Relaxed structures: I4/mmm TiAl3(001) on Cmcm TiSi2(010)

8 cells of TiAl3(001) on 9 of TiSi2(010), with [1-10] along [100]; the film is strained by −0.9% and −2.1% in the plane and +0.6% along its normal. The learned potential PET-MAD placed the film on the substrate, for up to three pairs of terminations. DFT then relaxed up to 6 Å on each side of the interface, with the rest of the substrate held and the rest of the film rigid, and the same atoms of each slab alone.

The interface (72 Al, 72 Si and 60 Ti atoms), relaxed in r2SCAN+rVV10:
204
Lattice="10.5672 0 0 0 10.6902 0 0 0 38.4" pbc="T T F"
Si 1.762 0.889 6.933
Si 5.284 0.889 6.933
Si 8.807 0.889 6.933
Si 1.762 4.452 6.933
Si 5.284 4.452 6.933
Si 8.807 4.452 6.933
Si 1.762 8.015 6.933
Si 5.284 8.015 6.933
Si 8.807 8.015 6.933
Ti 0 2.671 7.523
Ti 3.522 2.671 7.523
Ti 7.045 2.671 7.523
Ti 0 6.235 7.523
Ti 3.522 6.235 7.523
Ti 7.045 6.235 7.523
Ti 0 9.798 7.523
Ti 3.522 9.798 7.523
Ti 7.045 9.798 7.523
Si 0.002 0.893 9.476
Si 3.525 0.893 9.476
Si 7.047 0.893 9.476
Si 1.763 2.675 9.497
Si 5.285 2.675 9.497
Si 8.807 2.675 9.497
Si 0.002 4.457 9.476
Si 3.525 4.457 9.476
Si 7.047 4.457 9.476
Si 1.763 6.238 9.497
Si 5.285 6.238 9.497
Si 8.807 6.238 9.497
Si 0.002 8.02 9.476
Si 3.525 8.02 9.476
Si 7.047 8.02 9.476
Si 1.763 9.801 9.497
Si 5.285 9.801 9.497
Si 8.807 9.801 9.497
Ti 1.761 0.891 11.493
Ti 5.284 0.891 11.493
Ti 8.806 0.891 11.493
Ti 1.761 4.454 11.493
Ti 5.284 4.454 11.493
Ti 8.806 4.454 11.493
Ti 1.761 8.018 11.493
Ti 5.284 8.018 11.493
Ti 8.806 8.018 11.493
Si 0 2.673 12.065
Si 3.522 2.673 12.065
Si 7.045 2.673 12.065
Si 0 6.236 12.065
Si 3.522 6.236 12.065
Si 7.045 6.236 12.065
Si 0 9.799 12.065
Si 3.522 9.799 12.065
Si 7.045 9.799 12.065
Si 0 0.891 13.641
Si 3.522 0.891 13.641
Si 7.045 0.891 13.641
Si 0 4.454 13.641
Si 3.522 4.454 13.641
Si 7.045 4.454 13.641
Si 0 8.018 13.641
Si 3.522 8.018 13.641
Si 7.045 8.018 13.641
Ti 1.748 2.672 14.237
Ti 5.296 2.672 14.236
Ti 8.806 2.673 14.246
Ti 1.766 6.24 14.209
Ti 5.279 6.241 14.209
Ti 8.806 6.221 14.23
Ti 1.766 9.796 14.209
Ti 5.279 9.795 14.209
Ti 8.806 9.814 14.23
Si 1.744 0.88 16.221
Si 5.301 0.878 16.216
Si 3.522 2.672 16.181
Si 1.743 4.465 16.22
Si 5.301 4.467 16.216
Si 0.011 6.222 16.223
Si 3.522 6.244 16.235
Si 7.034 6.222 16.223
Si 1.771 8.017 16.224
Si 5.274 8.017 16.227
Si 8.806 8.018 16.166
Si 0.012 9.814 16.221
Si 3.522 9.792 16.236
Si 7.033 9.813 16.221
Si 8.806 0.889 16.265
Si 7.045 2.672 16.271
Si 10.566 2.672 16.273
Si 8.806 4.456 16.265
Ti 3.528 0.906 18.125
Ti 3.528 4.439 18.12
Ti 7.065 8.02 18.113
Ti 10.546 8.021 18.106
Ti 0.018 0.866 18.243
Ti 7.023 0.864 18.238
Ti 0.016 4.478 18.245
Ti 7.025 4.48 18.241
Ti 3.52 8.016 18.284
Si 1.785 2.674 18.621
Si 5.262 2.674 18.592
Si 8.807 6.268 18.634
Si 8.807 9.769 18.618
Si 1.788 6.273 18.956
Si 5.251 6.273 18.959
Si 1.788 9.758 18.957
Si 5.251 9.758 18.96
Si 8.799 2.669 19.297
Al 3.51 2.664 20.581
Al 8.791 8.012 20.576
Ti 8.788 0.199 20.838
Ti 0.671 2.663 20.844
Ti 6.332 2.662 20.838
Ti 8.788 5.124 20.842
Ti 3.505 5.466 20.798
Ti 0.983 8.008 20.797
Ti 6.029 8.008 20.801
Ti 3.506 10.551 20.8
Al 0.83 0.025 21.047
Al 0.83 5.301 21.044
Al 6.179 5.299 21.049
Al 6.18 0.026 21.054
Al 3.506 8.008 21.171
Al 8.785 2.661 21.669
Al 2.206 1.342 22.983
Al 4.8 1.342 22.983
Al 2.205 3.984 22.982
Al 4.8 3.983 22.982
Al 7.481 6.695 22.981
Al 10.096 6.695 22.979
Al 7.481 9.318 22.982
Al 10.096 9.319 22.979
Al 2.179 6.665 23.072
Al 4.83 6.666 23.073
Al 4.83 9.35 23.074
Al 2.179 9.35 23.073
Al 7.407 1.261 23.171
Al 10.167 1.261 23.17
Al 7.407 4.063 23.17
Al 10.167 4.064 23.169
Ti 3.504 2.663 25.132
Ti 8.789 8.007 25.128
Al 3.504 -0.001 25.171
Al 0.885 2.663 25.198
Al 6.123 2.663 25.199
Ti 8.787 2.662 25.183
Ti 0.868 5.342 25.175
Al 3.504 5.326 25.171
Ti 6.14 5.342 25.175
Al 8.788 5.36 25.2
Al 0.854 8.008 25.171
Ti 3.505 8.008 25.172
Al 6.155 8.007 25.171
Ti 0.868 10.673 25.175
Ti 6.14 10.673 25.175
Al 8.788 10.654 25.201
Al 2.184 1.326 27.305
Al 4.825 1.327 27.307
Al 7.467 1.326 27.305
Al 10.108 1.327 27.307
Al 2.183 3.999 27.307
Al 4.825 3.999 27.305
Al 7.467 3.999 27.307
Al 10.109 3.999 27.305
Al 2.184 6.671 27.305
Al 4.825 6.672 27.307
Al 7.467 6.671 27.305
Al 10.108 6.672 27.307
Al 2.183 9.344 27.307
Al 4.825 9.344 27.305
Al 7.467 9.344 27.307
Al 10.109 9.344 27.305
Al 3.501 2.663 29.413
Al 8.785 2.663 29.413
Al 0.86 5.335 29.413
Al 6.143 5.335 29.413
Al 3.501 8.008 29.413
Al 8.785 8.008 29.413
Al 0.86 10.68 29.413
Al 6.143 10.68 29.413
Ti 0.861 2.662 29.463
Ti 6.145 2.662 29.463
Ti 3.503 5.334 29.463
Ti 8.787 5.334 29.463
Ti 0.861 8.007 29.463
Ti 6.145 8.007 29.463
Ti 3.503 10.679 29.463
Ti 8.787 10.679 29.463
Al 2.18 1.33 31.532
Al 4.822 1.328 31.529
Al 7.463 1.33 31.532
Al 10.106 1.328 31.529
Al 2.181 4.001 31.529
Al 4.822 4.002 31.532
Al 7.464 4.001 31.529
Al 10.105 4.002 31.532
Al 2.18 6.675 31.532
Al 4.822 6.673 31.529
Al 7.463 6.675 31.532
Al 10.106 6.673 31.529
Al 2.181 9.346 31.529
Al 4.822 9.347 31.532
Al 7.464 9.346 31.529
Al 10.105 9.347 31.532

The strained slab of I4/mmm TiAl3(001) alone (72 Al and 24 Ti atoms), relaxed in r2SCAN+rVV10:
96
Lattice="10.5672 0 0 0 10.6902 0 0 0 24" pbc="T T F"
Al 3.507 2.658 6.638
Al 8.791 2.662 6.639
Al 0.859 5.332 6.639
Al 6.143 5.338 6.639
Al 3.508 8.003 6.639
Al 8.791 8.007 6.638
Al 0.859 10.677 6.638
Al 6.143 10.683 6.639
Ti 0.865 2.659 6.73
Ti 6.149 2.664 6.729
Ti 3.501 5.331 6.73
Ti 8.785 5.335 6.73
Ti 0.865 8.004 6.73
Ti 6.149 8.01 6.729
Ti 3.501 10.676 6.73
Ti 8.785 10.68 6.73
Al 2.183 1.323 8.83
Al 4.825 1.325 8.836
Al 7.467 1.327 8.83
Al 10.108 1.325 8.836
Al 2.183 3.996 8.83
Al 4.825 3.998 8.83
Al 7.467 3.999 8.83
Al 10.108 3.997 8.83
Al 2.183 6.669 8.83
Al 4.825 6.67 8.836
Al 7.467 6.672 8.83
Al 10.109 6.67 8.836
Al 2.183 9.341 8.83
Al 4.825 9.343 8.83
Al 7.467 9.344 8.83
Al 10.108 9.342 8.83
Al 0.863 2.661 10.956
Ti 3.504 2.661 11.007
Al 6.146 2.662 10.956
Ti 8.788 2.662 11.007
Ti 0.862 5.333 11.007
Al 3.504 5.333 10.956
Ti 6.146 5.334 11.007
Al 8.787 5.334 10.956
Al 0.863 8.006 10.956
Ti 3.504 8.006 11.007
Al 6.146 8.007 10.956
Ti 8.788 8.007 11.007
Ti 0.862 10.678 11.007
Al 3.504 10.679 10.956
Ti 6.146 10.679 11.007
Al 8.787 10.679 10.956
Al 2.184 1.325 13.133
Al 4.825 1.325 13.135
Al 7.467 1.325 13.133
Al 10.108 1.325 13.135
Al 2.183 3.998 13.135
Al 4.825 3.998 13.133
Al 7.467 3.998 13.135
Al 10.109 3.998 13.133
Al 2.184 6.67 13.133
Al 4.825 6.67 13.135
Al 7.467 6.67 13.133
Al 10.108 6.67 13.135
Al 2.183 9.343 13.135
Al 4.825 9.343 13.133
Al 7.467 9.343 13.135
Al 10.109 9.343 13.133
Al 3.501 2.662 15.241
Al 8.785 2.662 15.241
Al 0.86 5.334 15.241
Al 6.143 5.334 15.241
Al 3.501 8.007 15.241
Al 8.785 8.007 15.241
Al 0.86 10.679 15.241
Al 6.143 10.679 15.241
Ti 0.861 2.661 15.291
Ti 6.145 2.661 15.291
Ti 3.503 5.333 15.291
Ti 8.787 5.333 15.291
Ti 0.861 8.006 15.291
Ti 6.145 8.006 15.291
Ti 3.503 10.678 15.291
Ti 8.787 10.678 15.291
Al 2.18 1.329 17.361
Al 4.822 1.327 17.357
Al 7.463 1.329 17.361
Al 10.106 1.327 17.357
Al 2.181 3.999 17.357
Al 4.822 4.001 17.361
Al 7.464 3.999 17.357
Al 10.105 4.001 17.361
Al 2.18 6.674 17.361
Al 4.822 6.672 17.357
Al 7.463 6.674 17.361
Al 10.106 6.672 17.357
Al 2.181 9.345 17.357
Al 4.822 9.346 17.361
Al 7.464 9.345 17.357
Al 10.105 9.346 17.361

The interface (72 Al, 72 Si and 60 Ti atoms), relaxed in r2SCAN+rVV10:
204
Lattice="10.5672 0 0 0 10.6902 0 0 0 38.4" pbc="T T F"
Si 3.518 0.892 7.105
Si 7.04 0.892 7.105
Si 10.563 0.892 7.105
Si 1.759 2.679 7.12
Si 5.282 2.679 7.12
Si 8.804 2.679 7.12
Si 3.518 4.456 7.105
Si 7.04 4.456 7.105
Si 10.563 4.456 7.105
Si 1.759 6.242 7.12
Si 5.282 6.242 7.12
Si 8.804 6.242 7.12
Si 3.518 8.019 7.105
Si 7.04 8.019 7.105
Si 10.563 8.019 7.105
Si 1.759 9.806 7.12
Si 5.282 9.806 7.12
Si 8.804 9.806 7.12
Ti 1.759 0.892 9.135
Ti 5.281 0.892 9.135
Ti 8.803 0.892 9.135
Ti 1.759 4.455 9.135
Ti 5.281 4.455 9.135
Ti 8.803 4.455 9.135
Ti 1.759 8.019 9.135
Ti 5.281 8.019 9.135
Ti 8.803 8.019 9.135
Si 3.52 2.674 9.622
Si 7.042 2.674 9.622
Si 10.564 2.674 9.622
Si 3.52 6.238 9.622
Si 7.042 6.238 9.622
Si 10.564 6.238 9.622
Si 3.52 9.801 9.622
Si 7.042 9.801 9.622
Si 10.564 9.801 9.622
Si 0 0.89 11.239
Si 3.522 0.89 11.239
Si 7.044 0.89 11.239
Si 0 4.454 11.239
Si 3.522 4.454 11.239
Si 7.044 4.454 11.239
Si 0 8.017 11.239
Si 3.522 8.017 11.239
Si 7.044 8.017 11.239
Ti 1.761 2.673 11.859
Ti 5.284 2.673 11.859
Ti 8.806 2.673 11.859
Ti 1.761 6.236 11.859
Ti 5.284 6.236 11.859
Ti 8.806 6.236 11.859
Ti 1.761 9.799 11.859
Ti 5.284 9.799 11.859
Ti 8.806 9.799 11.859
Si 1.75 0.883 13.843
Si 5.282 0.884 13.821
Si 8.814 0.883 13.843
Si 3.509 2.664 13.832
Si 7.056 2.664 13.832
Si 1.747 4.455 13.831
Si 5.282 4.455 13.804
Si 8.817 4.455 13.831
Si 3.509 6.246 13.832
Si 7.056 6.246 13.832
Si 1.75 8.026 13.843
Si 5.282 8.025 13.821
Si 8.814 8.026 13.843
Si 3.51 9.8 13.84
Si 7.055 9.8 13.84
Si -0.001 2.667 13.866
Si -0.001 6.243 13.866
Si -0.001 9.8 13.86
Ti 3.523 0.879 15.805
Ti 7.039 0.879 15.805
Ti 10.565 0.856 15.831
Ti 3.49 4.455 15.77
Ti 7.072 4.455 15.77
Ti 10.565 4.455 15.841
Ti 3.523 8.031 15.805
Ti 7.039 8.032 15.806
Ti 10.565 8.055 15.832
Si 5.281 2.651 16.277
Si 5.281 6.26 16.276
Si 5.281 9.8 16.419
Si 1.765 2.583 16.546
Si 8.797 2.582 16.547
Si 1.765 6.327 16.545
Si 8.797 6.327 16.546
Si 1.75 9.801 16.665
Si 8.812 9.801 16.667
Si 5.28 4.455 17.758
Si 5.28 0.954 17.98
Si 1.819 4.455 18.017
Si 8.742 4.455 18.018
Si 5.28 7.957 17.98
Ti 3.631 9.801 18.445
Ti 6.93 9.801 18.445
Ti 3.582 2.724 18.469
Ti 6.979 2.724 18.469
Ti 10.564 2.781 18.455
Ti 10.564 6.13 18.455
Ti 3.582 6.187 18.468
Ti 6.979 6.187 18.468
Si 1.749 0.893 18.554
Si 8.812 0.893 18.559
Si 1.749 8.018 18.551
Si 8.812 8.018 18.553
Ti 10.564 9.8 18.662
Al 5.279 4.456 20.295
Ti 5.278 1.738 20.61
Ti 2.593 4.457 20.603
Ti 7.965 4.457 20.603
Ti 5.278 7.175 20.61
Al 10.562 4.456 20.731
Al 5.279 9.802 20.736
Ti 10.562 1.613 20.753
Ti 10.562 7.299 20.752
Ti 2.486 9.802 20.759
Ti 8.072 9.802 20.76
Al 2.644 1.794 20.897
Al 7.912 1.794 20.899
Al 2.645 7.12 20.896
Al 7.912 7.12 20.896
Al 10.562 9.801 21.284
Al 3.964 0.45 22.878
Al 6.592 0.45 22.878
Al 1.318 3.125 22.878
Al 3.981 3.147 22.856
Al 6.575 3.147 22.857
Al 9.239 3.125 22.879
Al 1.318 5.789 22.878
Al 3.981 5.767 22.856
Al 6.575 5.767 22.856
Al 9.239 5.789 22.878
Al 3.964 8.463 22.878
Al 6.592 8.463 22.878
Al 1.342 0.475 23
Al 9.215 0.475 23
Al 1.342 8.438 23
Al 9.215 8.438 23
Ti 2.643 1.79 25.032
Al 5.278 1.792 25.001
Ti 7.914 1.79 25.032
Al 2.643 4.457 25
Ti 5.278 4.457 25.007
Al 7.913 4.457 25.001
Ti 10.562 4.457 25.015
Ti 2.643 7.124 25.032
Al 5.278 7.122 25.001
Ti 7.914 7.124 25.032
Ti 5.278 9.802 25.021
Al 10.562 1.798 25.052
Al 10.562 7.115 25.052
Al 2.65 9.802 25.052
Al 7.907 9.802 25.052
Ti 10.562 9.802 25.069
Al 1.316 0.448 27.163
Al 3.957 0.448 27.165
Al 6.6 0.448 27.163
Al 9.241 0.448 27.165
Al 1.316 3.121 27.165
Al 3.958 3.12 27.163
Al 6.599 3.121 27.165
Al 9.242 3.12 27.163
Al 1.316 5.793 27.163
Al 3.957 5.793 27.165
Al 6.6 5.793 27.163
Al 9.241 5.793 27.165
Al 1.316 8.466 27.165
Al 3.958 8.465 27.163
Al 6.599 8.466 27.165
Al 9.242 8.465 27.163
Al 2.634 1.784 29.271
Ti 5.278 1.784 29.321
Al 7.918 1.784 29.271
Ti 10.561 1.784 29.321
Ti 2.636 4.456 29.321
Al 5.276 4.457 29.271
Ti 7.919 4.456 29.321
Al 10.559 4.457 29.271
Al 2.634 7.129 29.271
Ti 5.278 7.129 29.321
Al 7.918 7.129 29.271
Ti 10.561 7.129 29.321
Ti 2.636 9.801 29.321
Al 5.276 9.802 29.271
Ti 7.919 9.801 29.321
Al 10.559 9.802 29.271
Al 3.955 0.45 31.387
Al 9.239 0.45 31.387
Al 1.313 0.452 31.39
Al 6.596 0.452 31.39
Al 1.313 3.122 31.387
Al 3.954 3.124 31.39
Al 6.597 3.122 31.387
Al 9.238 3.124 31.39
Al 1.313 5.797 31.39
Al 3.955 5.795 31.387
Al 6.596 5.797 31.39
Al 9.239 5.795 31.387
Al 1.313 8.467 31.387
Al 3.954 8.469 31.39
Al 6.597 8.467 31.387
Al 9.238 8.469 31.39

The interface (72 Al, 72 Si and 60 Ti atoms), relaxed in r2SCAN+rVV10:
204
Lattice="10.5672 0 0 0 10.6902 0 0 0 38.4" pbc="T T F"
Ti 3.519 0.891 7.158
Ti 7.042 0.891 7.158
Ti 10.564 0.891 7.158
Ti 3.519 4.454 7.158
Ti 7.042 4.454 7.158
Ti 10.564 4.454 7.158
Ti 3.519 8.017 7.158
Ti 7.042 8.017 7.158
Ti 10.564 8.017 7.158
Si 1.758 2.673 7.34
Si 5.28 2.673 7.34
Si 8.803 2.673 7.34
Si 1.758 6.236 7.34
Si 5.28 6.236 7.34
Si 8.803 6.236 7.34
Si 1.758 9.8 7.34
Si 5.28 9.8 7.34
Si 8.803 9.8 7.34
Si 1.76 0.889 9.069
Si 5.283 0.889 9.069
Si 8.805 0.889 9.069
Si 1.76 4.453 9.069
Si 5.283 4.453 9.069
Si 8.805 4.453 9.069
Si 1.76 8.016 9.069
Si 5.283 8.016 9.069
Si 8.805 8.016 9.069
Ti 0.001 2.67 9.737
Ti 3.523 2.67 9.737
Ti 7.045 2.67 9.737
Ti 0.001 6.234 9.737
Ti 3.523 6.234 9.737
Ti 7.045 6.234 9.737
Ti 0.001 9.797 9.737
Ti 3.523 9.797 9.737
Ti 7.045 9.797 9.737
Si 0 0.891 11.69
Si 3.522 0.891 11.69
Si 7.045 0.891 11.69
Si 1.761 2.673 11.698
Si 5.284 2.673 11.698
Si 8.806 2.673 11.698
Si 0 4.454 11.69
Si 3.522 4.454 11.69
Si 7.045 4.454 11.69
Si 1.761 6.236 11.698
Si 5.284 6.236 11.698
Si 8.806 6.236 11.698
Si 0 8.018 11.69
Si 3.522 8.018 11.69
Si 7.045 8.018 11.69
Si 1.761 9.799 11.698
Si 5.284 9.799 11.698
Si 8.806 9.799 11.698
Ti 1.761 0.891 13.677
Ti 5.284 0.891 13.677
Ti 8.806 0.891 13.677
Ti 1.761 4.454 13.677
Ti 5.284 4.454 13.677
Ti 8.806 4.454 13.677
Ti 1.761 8.018 13.677
Ti 5.284 8.018 13.677
Ti 8.806 8.018 13.677
Si 0.004 2.675 14.24
Si 7.043 2.685 14.216
Si 0.002 6.223 14.216
Si 7.041 6.234 14.241
Si 0.011 9.815 14.211
Si 3.523 9.799 14.243
Si 7.034 9.784 14.211
Si 3.518 2.682 14.285
Si 3.527 6.227 14.285
Si 0.023 0.904 15.835
Si 3.532 0.896 15.848
Si 7.039 0.895 15.766
Si 7.034 4.445 15.837
Si 0.013 4.464 15.837
Si 0.007 8.013 15.766
Si 3.514 8.013 15.848
Si 7.023 8.005 15.836
Si 3.523 4.454 15.913
Ti 8.807 9.8 16.262
Ti 8.843 2.699 16.408
Ti 8.771 6.209 16.408
Ti 1.784 9.838 16.401
Ti 5.262 9.761 16.402
Ti 5.286 2.678 16.491
Ti 1.761 6.231 16.491
Ti 1.77 2.674 16.564
Ti 5.277 6.235 16.564
Si 8.81 0.838 18.229
Si 8.805 8.071 18.229
Si 5.38 0.813 18.305
Si 7.129 2.579 18.327
Si 10.486 6.331 18.327
Si 1.668 8.096 18.306
Si 7.097 9.801 18.251
Si 10.518 9.799 18.25
Si 1.691 0.858 18.487
Si 10.537 2.589 18.503
Si 7.077 6.319 18.504
Si 5.357 8.051 18.488
Si 3.665 2.517 18.6
Si 5.441 4.317 18.606
Si 1.606 4.593 18.608
Si 3.383 6.391 18.6
Si 3.524 9.8 18.643
Si 8.808 4.455 18.653
Ti 10.199 0.524 20.401
Al 7.386 0.555 20.411
Ti 7.419 8.387 20.402
Al 10.232 8.355 20.41
Ti 2.066 2.987 20.558
Ti 4.986 5.924 20.556
Ti 4.684 0.565 20.671
Ti 7.376 3.283 20.688
Ti 10.243 5.627 20.688
Ti 2.368 8.345 20.671
Al 2.156 0.322 20.947
Al 4.743 3.224 20.858
Al 2.309 5.686 20.859
Al 4.895 8.589 20.948
Al 10.008 3.077 20.952
Al 7.612 5.834 20.952
Al 8.809 9.801 22.66
Al 0.827 1.725 22.849
Al 8.719 1.749 22.808
Al 6.115 1.838 22.795
Al 0.937 7.073 22.795
Al 6.226 7.186 22.849
Al 8.9 7.162 22.808
Al 0.853 9.704 22.807
Al 6.199 9.897 22.807
Al 3.471 1.804 22.854
Al 0.904 4.399 22.858
Al 3.526 4.455 22.9
Al 6.149 4.511 22.857
Al 8.81 4.455 22.902
Al 3.581 7.107 22.853
Al 3.526 9.801 22.894
Ti 2.183 0.432 24.93
Al 10.106 0.421 24.933
Ti 7.482 0.453 24.905
Ti 10.117 3.096 24.935
Ti 7.502 5.815 24.935
Ti 4.869 8.479 24.93
Al 7.513 8.49 24.933
Ti 10.138 8.458 24.905
Al 4.842 0.466 24.966
Al 2.19 3.104 24.986
Ti 4.829 3.138 24.951
Al 7.471 3.124 24.967
Ti 2.223 5.774 24.951
Al 4.862 5.807 24.986
Al 10.149 5.787 24.967
Al 2.21 8.445 24.966
Al 0.884 1.783 27.076
Al 3.526 1.783 27.074
Al 6.168 1.783 27.076
Al 8.81 1.783 27.074
Al 0.885 4.455 27.074
Al 3.526 4.456 27.076
Al 6.168 4.455 27.074
Al 8.809 4.456 27.076
Al 0.884 7.128 27.076
Al 3.526 7.128 27.074
Al 6.168 7.128 27.076
Al 8.81 7.128 27.074
Al 0.885 9.801 27.074
Al 3.526 9.801 27.076
Al 6.168 9.801 27.074
Al 8.809 9.801 27.076
Al 2.203 0.447 29.182
Ti 4.846 0.446 29.232
Al 7.486 0.447 29.182
Ti 10.13 0.446 29.232
Ti 2.204 3.119 29.232
Al 4.844 3.119 29.182
Ti 7.488 3.119 29.232
Al 10.128 3.119 29.182
Al 2.203 5.792 29.182
Ti 4.846 5.791 29.232
Al 7.486 5.792 29.182
Ti 10.13 5.791 29.232
Ti 2.204 8.464 29.232
Al 4.844 8.465 29.182
Ti 7.488 8.464 29.232
Al 10.128 8.465 29.182
Al 0.882 1.785 31.298
Al 3.523 1.787 31.302
Al 6.165 1.785 31.298
Al 8.806 1.787 31.302
Al 0.881 4.459 31.302
Al 3.524 4.457 31.298
Al 6.165 4.459 31.302
Al 8.807 4.457 31.298
Al 0.882 7.13 31.298
Al 3.523 7.132 31.302
Al 6.165 7.13 31.298
Al 8.806 7.132 31.302
Al 0.881 9.804 31.302
Al 3.524 9.803 31.298
Al 6.165 9.804 31.302
Al 8.807 9.803 31.298
